Relaxed structures from a DFT study of the gas-phase reaction Hf(CH3O)(MeCp)2(CH3) + HOSiH2OSiH2OH → Hf(OSiH2OSiH2OH)(CH3O)(MeCp)(CH3) + MeCpH; second reactant: a molecular model of a pair of neighbouring silanols, surface modeled: silica, MeCpH: 1-methylcyclopentadiene

They can include metastable forms and fragments. Learned potentials proposed many of the starting structures.

A free molecule (8 C, 18 H, 1 Hf, 4 O and 2 Si atoms, singlet), relaxed in ωB97X-D3(BJ):
33
pbc="F F F"
Hf 0.617 0.233 -0.179
C 2.747 0.568 -0.774
H 3.108 1.596 -0.594
H 2.818 0.379 -1.862
H 3.454 -0.121 -0.28
C -1.48 -1.249 2.21
H -2.391 -0.952 1.67
H -1.752 -1.389 3.269
H -1.147 -2.224 1.823
C -0.406 -0.205 2.073
C 0.991 -0.405 2.221
H 1.475 -1.364 2.414
C 1.649 0.836 2.026
H 2.724 1.004 2.063
C 0.659 1.817 1.765
H 0.841 2.871 1.549
C -0.604 1.176 1.79
H -1.568 1.645 1.594
C 0.506 2.801 -2.06
H 0.45 3.63 -1.331
H 1.56 2.688 -2.37
H -0.084 3.088 -2.948
O 0.011 1.609 -1.507
O 0.604 -1.68 -0.711
Si -0.205 -3.025 -1.071
H 0.34 -3.672 -2.289
H -0.193 -3.978 0.068
O -1.788 -2.654 -1.37
Si -2.673 -1.299 -1.447
H -3.861 -1.454 -0.58
H -3.061 -0.993 -2.845
O -1.781 -0.02 -0.87
H -1.561 0.743 -1.447

The products' complex (14 C, 26 H, 1 Hf, 4 O and 2 Si atoms, singlet), relaxed in ωB97X-D3(BJ):
47
pbc="F F F"
Hf 0.313 0.481 1.028
C 2.557 0.391 1.006
H 2.994 -0.432 1.597
H 2.865 0.227 -0.045
H 3.037 1.329 1.339
C 1.301 -1.887 -3.003
H 0.87 -2.883 -3.178
H 1.74 -1.877 -1.991
H 2.122 -1.73 -3.722
C 0.267 -0.814 -3.129
C -1.071 -0.94 -3.29
H -1.621 -1.881 -3.364
C -1.682 0.401 -3.355
H -2.748 0.591 -3.508
C -0.719 1.34 -3.217
H -0.855 2.424 -3.24
C 0.612 0.653 -3.078
H 1.294 0.928 -3.903
C 0.895 -1.73 3.719
H 0.387 -2.567 3.22
H 1.947 -1.727 3.395
H 0.877 -1.919 4.804
C 0.228 -0.422 3.397
C -1.115 -0.239 2.98
H -1.846 -1.036 2.836
C -1.341 1.152 2.785
H -2.27 1.608 2.442
C -0.139 1.834 3.082
H 0.023 2.91 3.009
C 0.831 0.863 3.447
H 1.866 1.062 3.723
C 1.131 3.201 -0.482
H 0.865 4.059 0.163
H 2.22 3.029 -0.388
H 0.922 3.492 -1.528
O 0.403 2.065 -0.131
O -1.833 0.579 -0.185
H -1.58 0.938 -1.056
Si -3.01 -0.6 -0.166
H -3.759 -0.385 1.091
H -3.88 -0.427 -1.35
O -2.346 -2.077 -0.17
Si -0.8 -2.617 0.079
H -0.437 -3.458 -1.086
H -0.844 -3.46 1.303
O 0.197 -1.372 0.265
H 1.128 0.923 -2.141
